Relaxed structures from a DFT study of the reaction Zn-O + HF → Zn-F + H-O of one molecule with one Zn-O bond in amorphous InGaZnO4

They can include metastable forms, forms that only their symmetry keeps from distorting, and reference structures, such as a clean host or a free molecule. Many lattices were held, and may come from another functional. Learned potentials proposed many of the starting structures, and made any amorphous part.

A cell of the film after the reaction (1 F, 15 Ga, 1 H, 15 In, 60 O and 15 Zn atoms), relaxed in r2SCAN+rVV10:
107
Lattice="11.1948 -0.2622 -0.1347 -0.2633 10.8024 -0.077 -0.1299 -0.0784 10.6733" pbc="T T T"
O 5.106 0.553 0.059
O 3.602 6.308 0.138
O -0.126 10.028 0.068
O 7.907 10.345 0.057
O 10.188 1.869 0.183
O 9.471 7.643 0.295
O 7.111 2.865 0.4
O 3.909 3.023 0.358
Ga 3.075 8.087 0.593
Zn 5.997 9.757 0.56
Ga 0.062 7.4 0.653
Ga 9.408 9.454 0.669
Zn 8.381 1.353 0.799
Zn 2.676 4.753 0.786
Zn 8.271 6.286 0.831
Zn 0.441 1.024 0.935
Ga 5.364 6.448 0.862
In 10.49 3.887 1.093
In 3.408 1.102 1.357
O 4.696 8.224 1.486
O 1.55 8.017 1.568
O 5.57 4.947 1.911
O 8.582 4.791 1.996
O -0.148 6.103 2.005
O 7.015 7.369 1.981
H 6.953 8.358 2.021
Ga 7.088 3.707 2.097
F 6.426 9.851 2.425
O 3.121 10.172 2.391
O 9.628 9.944 2.452
O 8.524 1.924 2.617
O 1.031 1.138 2.778
O 2.502 4.706 2.762
O 11.016 3.22 2.982
Zn 10.27 1.204 3.222
O 3.404 2.27 3.245
In 1.584 6.683 3.285
Ga 4.485 9.058 3.273
O 6.125 2.837 3.417
Ga 1.59 3.032 3.43
Zn 1.401 10.121 3.364
In 4.543 4.242 3.595
Zn 9.857 5.39 3.617
Ga 7.069 7.031 3.819
Ga 9.822 8.788 3.867
O 8.893 7.177 4.015
O 3.282 7.724 4.061
O 0.44 8.595 4.116
O 4.871 10.549 4.409
O 6.269 5.572 4.534
O 5.835 8.205 4.527
Ga 3.967 1.091 4.583
In 7.796 2.216 4.568
O 8.894 4.208 4.913
O 0.472 5.875 4.899
O 2.377 0.119 5.206
O 9.922 1.541 5.151
O 1.329 3.082 5.311
O 3.68 4.848 5.398
Zn 10.539 3.344 5.488
O 9.43 9.616 5.46
In 4.307 6.921 5.78
Zn 0.452 7.613 5.924
O 7.609 0.616 5.956
In 6.061 9.779 5.984
O 4.129 2.017 6.132
In 7.467 5.115 6.168
O 6.66 3.163 6.254
In 1.718 4.871 6.43
Ga 2.513 9.719 6.478
Ga 9.566 0.491 6.674
In 2.085 1.773 6.776
O 10.006 6.978 6.781
O 4.165 8.935 6.8
O 2.333 6.774 6.888
Ga 9.03 8.485 6.871
In 4.702 3.832 7.065
O 7.198 8.326 7.142
O 5.419 5.863 7.255
O 0.982 9.032 7.277
Ga 6.992 1.778 7.486
O -0.157 4.322 7.491
O 0.264 1.314 7.846
O 8.801 1.867 7.91
O 2.716 3.546 7.93
O 2.899 0.198 7.99
O 9.268 9.933 8.043
O 6.238 0.162 8.075
O 7.985 5.556 8.077
In 10.072 5.674 8.391
Zn 1.856 7.52 8.548
Zn 6.39 6.988 8.555
O 5.908 2.967 8.704
Zn 7.419 9.806 8.805
In 4.274 9.997 8.833
In 10.48 2.614 8.915
In 0.688 10.398 8.935
Zn 7.397 4.261 9.52
O 5.79 8.668 9.55
O 0.403 6.855 9.614
Zn 2.287 2.805 9.65
O 2.634 8.91 9.7
O 9.401 4.305 9.905
Ga 5.358 2.289 10.334
O 6.567 5.954 10.293
O 1.884 1.049 10.428
O 0.954 3.868 10.626

A cell of the film after the reaction (1 F, 15 Ga, 1 H, 15 In, 60 O and 15 Zn atoms), relaxed in r2SCAN+rVV10:
107
Lattice="10.7623 0.0658 0.0979 0.0632 10.8061 0.1781 0.0955 0.1814 10.9394" pbc="T T T"
In 1.512 4.738 0.133
In 10.016 1.931 0.272
Ga 6.143 9.412 0.341
O 7.667 8.411 0.359
O 2.837 10.697 0.378
O 3.609 2.465 0.477
O 8.636 0.377 0.766
O 6.481 2.442 0.875
O 0.082 6.222 0.976
In 3.863 6.782 1.025
O 0.099 8.915 0.999
Ga 4.116 0.815 1.108
Ga 9.389 5.057 1.313
O 10.662 3.619 1.391
Zn 7.262 6.861 1.365
O 5.741 5.65 1.572
O 5.718 10.722 1.564
O 2.825 4.905 1.736
O 0.2 0.92 1.936
In 1.651 10.064 1.997
O 2.679 8.175 2.161
F 5.739 8.069 2.282
Zn 3.418 3.094 2.475
O 8.257 3.875 2.55
Ga 6.862 2.672 2.637
O 8.763 6.429 2.604
O 3.252 1.038 2.741
Zn 10.529 7.561 2.683
H 6.868 8.685 2.905
In 9.17 10.799 2.945
In 0.073 2.594 3.343
O 5.245 3.243 3.399
Zn 5.397 5.337 3.407
O 7.524 9.316 3.353
Zn 1.998 5.249 3.505
Zn 6.03 10.636 3.521
O 7.362 1.19 3.647
O 1.949 3.314 3.934
Ga 8.492 5.184 3.979
Zn 2.823 7.924 4.029
O 9.977 9.1 4.023
O 3.756 5.954 4.096
O 0.931 6.737 4.095
O 1.688 9.997 4.236
Ga 3.146 0.195 4.379
O 9.961 1.028 4.525
O 4.65 9.873 4.509
O 10.002 4.293 4.555
O 6.825 5.009 4.82
Ga 8.241 8.624 4.969
Zn 5.604 3.405 5.323
O 8.903 6.844 5.315
Ga 10.864 10.191 5.442
Zn 8.131 1.148 5.571
O 6.541 7.997 5.574
Zn 2.413 2.873 5.82
Ga 10.732 6.851 5.763
O 3.436 7.956 5.83
O 3.353 1.193 5.851
Zn 3.853 5.875 5.979
Ga 5.046 8.97 6.128
O 8.761 9.954 6.215
O 4.057 3.793 6.435
Zn 9.88 4.003 6.44
O 6.549 2.276 6.567
In 7.162 6.266 6.558
O 0.513 8.318 6.573
O 6.118 10.389 6.834
O 9.001 2.312 6.917
O 0.907 3.115 7.033
O 0.624 10.768 7.034
O 10.62 5.709 7.19
In 4.905 1.178 7.277
O 5.269 6.085 7.372
O 2.568 5.799 7.567
O 8.176 4.821 7.708
In 2.461 7.857 7.682
In 10.522 1.552 8.107
Ga 7.621 3.056 8.066
Ga 1.21 4.625 8.107
O 4.336 8.832 8.056
In 7.674 9.774 8.11
Ga 10.843 9.375 8.285
O 7.55 7.619 8.359
In 4.332 4.468 8.454
O 3.681 0.973 8.844
O 6.038 3.304 9.079
In 9.243 6.115 9.069
In 5.546 7.422 9.052
O 9.486 10.429 9.059
O 1.687 9.112 9.202
O 2.54 3.784 9.35
O 10.252 7.894 9.482
O 8.718 2.414 9.564
O 10.843 4.827 9.679
Zn 3.511 9.899 9.664
O 6.59 10.671 9.739
O 0.837 1.567 9.788
Ga 2.643 1.961 9.985
O 4.904 5.732 10.088
O 2.411 6.832 10.428
Zn 7.271 1.372 10.511
Ga 0.877 7.825 10.685
O 4.813 8.553 10.707
In 6.322 4.44 10.921
O 8.213 5.514 10.884
Zn 9.334 9.645 10.919

A cell of the film after the reaction (1 F, 15 Ga, 1 H, 15 In, 60 O and 15 Zn atoms), relaxed in r2SCAN+rVV10:
107
Lattice="10.9419 -0.1545 -0.3054 -0.1543 10.8275 0.1585 -0.3011 0.157 10.7519" pbc="T T T"
Zn 7.023 0.807 0.009
In 5.349 5.407 0.044
O 7.464 9.761 0.082
O 1.706 9.2 0.494
O 0.19 3.398 0.588
Zn 5.605 8.59 0.622
O 8.733 7.142 0.827
In 10.348 1.138 0.933
O 1.605 5.939 0.969
Ga 2.856 10.731 1.02
O 4.284 7.002 1.095
O 2.913 1.899 1.276
O 4.58 10.208 1.284
O 10.04 9.935 1.396
O 6.301 1.827 1.501
Ga 4.649 2.733 1.496
Ga 8.47 8.895 1.532
O 8.924 4.297 1.581
O 4.885 4.516 2.138
F 8.785 1.43 2.31
Zn 7.669 3.057 2.349
Ga 8.901 6.13 2.439
O 6.718 8.868 2.364
In 0.248 4.243 2.528
In 0.548 8.829 2.532
In 3.124 6.013 2.566
In 5.747 -0.027 2.813
O 2.038 10.49 2.776
O 0.258 2.128 3.113
O 9.532 8.059 3.073
O 7.219 6.199 3.221
H 8.227 0.395 3.26
In 2.35 1.679 3.288
O 2.076 7.671 3.302
O 4.491 1.653 3.44
O 2.226 4.227 3.387
O 10.403 5.57 3.381
Ga 5.82 4.998 3.709
O 7.533 0.05 3.861
Ga 6.415 7.833 3.86
O 6.901 3.526 4.007
O 4.864 6.675 4.026
Zn 2.957 9.189 4.127
O 4.857 9.423 4.513
In 10.693 1.748 4.923
Zn 9.56 8.641 4.955
In 5.585 2.363 5.098
O 4.605 4.261 5.171
O 2.014 1.892 5.306
Zn 10.327 5.611 5.302
O 9.72 10.535 5.31
O 8.723 2.176 5.447
O 7.507 8.125 5.361
In 2.448 4.016 5.526
O 1.59 9.538 5.469
Ga 8.181 0.351 5.635
Zn 4.154 6.71 5.787
O 0.292 4.025 5.909
O 6.242 0.573 5.961
O 8.461 5.301 6.055
O 10.492 7.346 6.22
O 2.408 5.988 6.364
Ga 4.924 9.835 6.372
Ga 8.274 3.565 6.568
Ga 7.471 6.759 6.599
In 1.816 0.266 6.718
In 1.611 7.969 6.902
O 3.797 8.269 6.895
O 6.524 3.106 7.038
O 3.892 0.234 7.087
O 5.718 6.331 7.099
Zn 5.188 4.495 7.207
O 0.277 1.533 7.379
O 3.513 3.565 7.539
O 8.283 0.305 7.6
Zn 6.595 1.291 7.8
Zn 0.239 3.471 7.76
O 5.985 9.21 7.81
O 9.301 3.259 8.103
Zn 2.579 5.241 8.24
O 8.133 7.328 8.229
Zn 10.147 7.3 8.248
O 1.444 9.601 8.355
Zn 9.7 1.295 8.475
Ga 4.959 7.713 8.46
In 7.779 9.382 8.9
O 1.083 6.816 8.978
Ga 3.893 10.633 9.049
Zn 4.013 2.509 9.07
O 1.324 4.073 9.219
O 3.825 6.319 9.177
O 9.817 9.005 9.205
O 5.431 1.081 9.253
O 9.624 5.665 9.643
O 3.988 8.952 9.682
O 2.79 0.855 9.781
Ga 0.401 10.083 9.805
O 6.922 4.901 9.983
Ga 7.835 6.543 9.969
O 6.125 7.424 10.031
O 0.16 1.013 10.167
In 8.693 3.799 10.183
O 8.47 1.744 10.286
Ga 0.441 5.367 10.276
Zn 1.531 2.51 10.398
In 2.449 7.64 10.433
O 4.19 3.663 10.543

A cell of the film after the reaction (1 F, 15 Ga, 1 H, 15 In, 60 O and 15 Zn atoms), relaxed in r2SCAN+rVV10:
107
Lattice="10.7623 0.0658 0.0979 0.0632 10.8061 0.1781 0.0955 0.1814 10.9394" pbc="T T T"
In 1.607 4.75 0.117
In 9.89 1.975 0.239
O 2.82 10.607 0.335
O 7.687 8.437 0.358
O 3.463 2.376 0.5
In 6.467 4.64 0.614
O 8.486 0.438 0.715
O 6.277 2.576 0.791
O 0.223 6.263 0.98
O 0.073 8.936 0.992
Ga 4.076 0.737 1.072
In 3.793 6.886 1.117
Ga 9.48 5.225 1.245
O 10.5 3.643 1.407
O 5.691 10.667 1.535
O 2.873 4.938 1.778
O 0.093 0.872 1.855
O 5.811 6.309 1.869
Zn 7.38 7.518 2.002
In 1.626 10.113 2.014
O 2.65 8.229 2.266
Zn 3.331 3.002 2.416
O 7.838 4.019 2.426
Ga 6.711 2.514 2.576
O 8.883 6.402 2.635
O 3.211 0.881 2.699
Zn 10.67 7.565 2.717
In 9.081 10.672 2.856
O 7.519 9.076 3.224
In 10.694 2.579 3.329
O 5.147 3.307 3.32
Zn 6.035 10.309 3.439
O 7.259 1.05 3.529
Zn 5.36 5.415 3.501
O 1.831 3.101 3.743
Zn 2.078 5.124 3.668
Ga 8.396 5.131 3.934
O 9.981 9.043 4.008
O 0.943 6.667 4.12
O 3.77 6.045 4.226
Zn 2.708 7.928 4.157
O 1.66 9.987 4.274
Ga 3.171 0.129 4.379
O 9.87 0.95 4.441
O 9.809 4.115 4.497
O 4.621 9.747 4.512
O 6.773 5.037 4.857
Ga 8.197 8.564 4.914
Zn 5.63 3.367 5.202
O 8.88 6.803 5.33
Ga 10.803 10.162 5.414
Zn 8.094 1.107 5.471
O 6.494 7.992 5.638
O 3.39 1.277 5.745
Zn 1.956 2.512 5.653
F 2.176 4.605 5.721
Ga 10.72 6.81 5.771
O 3.356 8.015 5.976
Zn 3.89 6.047 6.136
Ga 5.004 8.98 6.223
O 8.689 9.914 6.152
O 6.618 2.215 6.308
H 3.442 3.878 6.334
Zn 9.894 3.93 6.41
In 7.154 6.263 6.602
O 0.505 8.256 6.589
O 4.319 3.607 6.68
O 9.005 2.233 6.858
O 5.995 10.427 6.884
O 0.561 10.748 6.996
O 0.837 2.973 7.138
O 10.661 5.614 7.166
In 4.925 1.351 7.321
O 5.315 5.993 7.537
O 8.167 4.772 7.684
O 2.717 5.77 7.835
Ga 7.611 2.996 7.914
In 2.46 7.791 7.87
In 7.625 9.755 8.03
Ga 1.301 4.555 8.068
In 10.423 1.47 8.16
O 4.39 8.707 8.188
Ga 10.827 9.328 8.249
O 7.576 7.608 8.374
In 4.483 4.388 8.731
O 3.564 0.921 8.759
O 5.967 2.836 8.837
In 9.322 6.047 9.001
O 9.446 10.357 9.019
In 5.638 7.351 9.208
O 1.655 9.163 9.223
O 2.592 3.704 9.367
O 10.315 7.824 9.439
O 8.704 2.43 9.48
O 0.195 4.757 9.579
Zn 3.565 9.882 9.629
O 6.592 10.745 9.643
O 0.749 1.515 9.835
Ga 2.557 1.863 9.966
Zn 7.063 1.621 10.319
O 5.103 5.633 10.327
O 2.484 6.903 10.442
Ga 0.893 7.871 10.673
O 8.357 5.525 10.816
O 4.907 8.555 10.822
Zn 9.329 9.733 10.904
Ga 6.336 9.708 11.141

A cell of the film with the gas or its products, at a minimum along the reaction's path (1 F, 15 Ga, 1 H, 15 In, 60 O and 15 Zn atoms), relaxed in r2SCAN+rVV10:
107
Lattice="10.7623 0.0658 0.0979 0.0632 10.8061 0.1781 0.0955 0.1814 10.9394" pbc="T T T"
In 9.896 1.905 0.218
O 3.939 2.208 0.248
In 1.626 4.707 0.157
O 7.604 8.426 0.331
O 2.738 10.599 0.461
In 6.459 4.736 0.648
O 8.48 0.357 0.687
O 6.521 2.664 0.84
O 0.247 6.096 1.078
In 3.807 6.921 1.097
O 10.792 8.861 1.093
Ga 4.029 0.641 1.197
F 1.616 2.856 1.26
Ga 9.39 5.206 1.361
O 9.909 3.454 1.575
O 5.674 10.611 1.583
O 3.018 4.99 1.771
O 0.066 0.768 1.865
Zn 3.774 3.192 1.926
O 5.757 6.41 1.935
Zn 7.374 7.559 2.022
In 1.511 9.981 2.052
O 2.579 8.137 2.314
O 7.612 4.31 2.557
Ga 6.802 2.63 2.652
O 8.895 6.491 2.706
O 3.302 1.196 2.817
Zn 10.698 7.48 2.792
In 9.08 10.672 2.864
In 10.768 2.542 3.286
O 7.583 9.112 3.261
O 5.172 3.316 3.35
O 7.315 1.108 3.537
Zn 6.11 10.362 3.483
Zn 2.144 5.088 3.56
Zn 5.451 5.407 3.572
H 2.485 2.515 3.659
O 10.069 9.028 4.027
O 1.852 3.126 4.123
Ga 8.404 5.223 4.056
O 0.983 6.528 4.204
Zn 2.799 7.809 4.171
O 3.757 5.873 4.287
O 1.714 10.088 4.259
Ga 3.254 0.161 4.378
O 9.864 4.143 4.401
O 4.641 9.707 4.428
O 9.904 0.966 4.45
Ga 8.253 8.542 4.936
O 6.777 4.975 4.998
Zn 5.478 3.272 5.31
O 8.9 6.775 5.384
Ga 10.842 10.203 5.402
Zn 8.126 1.119 5.48
O 6.529 7.937 5.582
O 3.663 1.156 5.819
Ga 10.738 6.741 5.849
O 3.443 7.931 5.935
Zn 2.532 2.608 6.177
Zn 3.831 5.734 6.169
Ga 5.035 8.927 6.157
O 8.755 9.9 6.156
Zn 10.088 3.815 6.253
O 6.639 2.169 6.362
O 4.096 3.723 6.609
O 0.549 8.187 6.628
In 7.09 6.244 6.667
O 9.081 2.284 6.824
O 6.089 10.325 6.832
O 0.597 10.695 7.016
O 0.956 2.996 7.119
O 10.543 5.487 7.188
In 5.09 1.151 7.522
O 2.471 5.756 7.603
O 5.216 6.005 7.597
In 2.495 7.786 7.79
Ga 7.654 2.981 7.905
O 7.969 4.802 7.888
In 7.677 9.705 8.036
In 10.466 1.447 8.139
Ga 1.231 4.524 8.178
O 4.365 8.749 8.169
Ga 10.839 9.272 8.264
O 7.524 7.608 8.392
O 3.465 0.876 8.733
In 4.537 4.289 8.691
O 5.989 2.755 8.848
O 9.471 10.31 9.028
In 9.268 5.979 9.053
In 5.576 7.365 9.213
O 1.644 9.074 9.246
O 8.732 2.337 9.423
O 2.626 3.742 9.414
O 10.283 7.752 9.451
O 6.548 10.777 9.592
O 0.139 4.681 9.672
Zn 3.458 9.871 9.671
O 0.79 1.536 9.81
Ga 2.605 1.883 10.02
O 5.074 5.619 10.333
Zn 7.069 1.633 10.356
O 2.468 6.839 10.447
Ga 0.859 7.759 10.674
O 4.829 8.614 10.799
O 8.333 5.658 10.902
Zn 9.301 9.655 10.912
Ga 6.295 9.742 11.112

A cell of the film with the gas or its products, at a minimum along the reaction's path (1 F, 15 Ga, 1 H, 15 In, 60 O and 15 Zn atoms), relaxed in r2SCAN+rVV10:
107
Lattice="10.7623 0.0658 0.0979 0.0632 10.8061 0.1781 0.0955 0.1814 10.9394" pbc="T T T"
In 1.776 4.561 0.149
In 9.836 2.129 0.23
O 7.671 8.548 0.257
O 2.975 10.787 0.325
In 6.735 4.331 0.398
Ga 6.097 9.425 0.545
O 8.496 0.461 0.639
O 2.982 2.545 0.643
O 0.188 8.983 0.88
O 5.775 2.265 0.952
O 0.456 6.312 1.044
Ga 4.182 1.029 1.126
Ga 9.704 5.329 1.161
In 3.841 6.832 1.247
O 10.604 3.705 1.467
O 0.092 0.921 1.839
O 2.947 4.987 1.84
O 5.914 6.139 1.803
Zn 7.48 7.349 1.817
O 5.466 10.509 1.834
In 1.726 10.185 1.965
O 7.746 3.781 2.293
O 2.604 8.213 2.317
Zn 3.304 3.066 2.587
O 8.961 6.287 2.609
Zn 0.096 7.582 2.609
O 3.186 0.979 2.747
Ga 6.552 2.394 2.66
In 9.097 10.72 2.834
O 7.533 8.964 3.124
In 0.102 2.511 3.301
O 5.1 3.282 3.44
Zn 5.331 5.358 3.431
O 7.304 0.977 3.552
Zn 2.083 5.305 3.59
Zn 6.089 10.172 3.624
Ga 8.334 4.974 3.769
O 10.024 9.076 3.86
O 1.884 3.378 3.966
O 3.778 6.137 4.204
O 0.966 6.702 4.203
Zn 2.765 8.046 4.309
O 1.742 9.976 4.251
Ga 3.214 0.168 4.418
O 9.994 0.979 4.496
O 9.675 3.964 4.479
O 4.652 9.765 4.739
O 6.779 5.055 4.788
Ga 8.244 8.521 4.809
Zn 5.675 3.422 5.31
O 8.854 6.784 5.278
Ga 10.853 10.08 5.378
Zn 8.262 1.238 5.493
O 3.595 1.35 5.702
Zn 2.558 2.951 5.801
Ga 10.654 6.78 5.786
O 6.587 8.101 5.764
O 8.707 10.001 5.95
Zn 3.902 5.933 6.084
O 3.391 8.011 6.2
O 6.776 2.237 6.291
O 4.183 3.87 6.446
Zn 9.876 3.903 6.384
O 0.188 8.347 6.407
Ga 5.046 8.959 6.443
In 7.159 6.244 6.566
O 1.013 3.078 6.945
O 0.863 10.626 6.916
O 9.175 2.288 7.176
O 10.592 5.561 7.161
In 4.974 1.414 7.293
O 6.03 10.372 7.309
O 2.549 5.687 7.54
O 5.301 6.135 7.562
In 0.105 1.334 7.841
O 8.067 4.75 7.757
In 7.947 9.682 7.854
Ga 7.618 2.92 8.091
Ga 1.247 4.518 8.122
Ga 0.334 9.125 8.098
In 2.863 7.544 8.257
O 7.753 7.587 8.361
O 4.607 8.664 8.441
In 4.496 4.402 8.545
F 7.656 0.904 8.62
O 3.359 1.018 8.572
O 5.828 2.79 8.74
O 9.708 10.207 8.948
In 9.339 6.025 8.984
O 1.857 9.104 9.248
H 5.966 10.611 9.189
O 2.636 3.723 9.285
O 10.608 7.65 9.331
In 5.933 7.273 9.399
Zn 3.653 10.046 9.591
O 0.191 4.679 9.666
O 0.668 1.629 9.793
Ga 2.524 1.878 9.973
O 8.178 3.076 10.146
O 5.785 10.847 10.127
O 5.35 5.416 10.219
O 2.623 6.758 10.382
Zn 7.004 1.501 10.52
Ga 1.034 7.827 10.663
O 8.443 5.834 10.904
Zn 9.415 9.775 10.853
O 4.988 8.324 10.994

A cell of the film after the reaction (1 F, 15 Ga, 1 H, 15 In, 60 O and 15 Zn atoms), relaxed in r2SCAN+rVV10:
107
Lattice="10.7623 0.0658 0.0979 0.0632 10.8061 0.1781 0.0955 0.1814 10.9394" pbc="T T T"
In 1.768 4.564 0.149
In 9.836 2.144 0.231
O 7.671 8.554 0.253
O 2.977 10.787 0.32
In 6.735 4.332 0.402
Ga 6.095 9.424 0.55
O 8.499 0.468 0.64
O 2.977 2.543 0.641
O 0.196 9.007 0.863
O 5.768 2.258 0.953
O 0.453 6.329 1.042
Ga 4.183 1.026 1.122
Ga 9.704 5.346 1.173
In 3.831 6.831 1.252
O 10.603 3.718 1.471
O 0.089 0.934 1.839
O 2.94 4.986 1.84
O 5.912 6.138 1.802
Zn 7.487 7.348 1.813
O 5.459 10.5 1.842
In 1.722 10.21 1.962
O 7.741 3.761 2.291
O 2.547 8.199 2.317
Zn 3.302 3.063 2.579
O 8.942 6.273 2.619
Zn 0.195 7.616 2.604
O 3.182 0.975 2.741
Ga 6.54 2.382 2.663
In 9.099 10.718 2.833
O 7.542 8.965 3.12
In 0.096 2.517 3.305
O 5.094 3.281 3.439
Zn 5.335 5.357 3.431
O 7.299 0.969 3.556
Zn 2.092 5.296 3.599
Zn 6.094 10.161 3.631
Ga 8.322 4.95 3.76
O 10.039 9.074 3.852
O 1.885 3.372 3.965
O 3.783 6.149 4.196
O 0.975 6.69 4.214
Zn 2.764 8.052 4.318
O 1.746 9.979 4.251
Ga 3.217 0.17 4.416
O 9.992 0.977 4.492
O 9.662 3.953 4.491
O 4.646 9.755 4.734
O 6.776 5.048 4.79
Ga 8.255 8.515 4.802
Zn 5.668 3.416 5.312
O 8.856 6.787 5.29
Ga 10.853 10.08 5.374
Zn 8.263 1.238 5.492
O 3.609 1.357 5.692
Zn 2.554 2.948 5.801
Ga 10.656 6.777 5.787
O 6.588 8.1 5.754
O 8.713 9.995 5.946
Zn 3.902 5.933 6.08
O 3.394 8.008 6.206
O 6.777 2.236 6.291
O 4.177 3.879 6.438
Zn 9.853 3.907 6.399
O 0.202 8.346 6.402
Ga 5.049 8.954 6.443
In 7.161 6.244 6.564
O 1.009 3.076 6.944
O 0.865 10.629 6.911
O 9.169 2.277 7.183
O 10.595 5.561 7.165
In 4.976 1.41 7.293
O 6.032 10.37 7.305
O 2.553 5.686 7.543
O 5.305 6.136 7.561
O 8.075 4.744 7.75
In 0.106 1.331 7.843
In 7.949 9.681 7.85
Ga 7.614 2.916 8.095
Ga 1.246 4.517 8.118
Ga 0.337 9.125 8.09
In 2.865 7.543 8.26
O 7.754 7.585 8.36
O 4.61 8.662 8.445
In 4.492 4.406 8.54
F 7.649 0.894 8.634
O 3.353 1.02 8.565
O 5.823 2.791 8.734
O 9.711 10.209 8.941
In 9.341 6.026 8.986
O 1.86 9.108 9.241
H 5.969 10.619 9.2
O 2.634 3.725 9.284
O 10.612 7.651 9.325
In 5.937 7.272 9.406
Zn 3.653 10.048 9.586
O 0.189 4.674 9.665
O 0.665 1.629 9.796
Ga 2.523 1.881 9.97
O 8.171 3.078 10.147
O 5.774 10.852 10.136
O 5.351 5.413 10.218
O 2.621 6.762 10.384
Zn 7.008 1.498 10.531
Ga 1.036 7.841 10.658
Zn 9.418 9.785 10.849
O 8.445 5.837 10.906
O 4.987 8.32 11.005
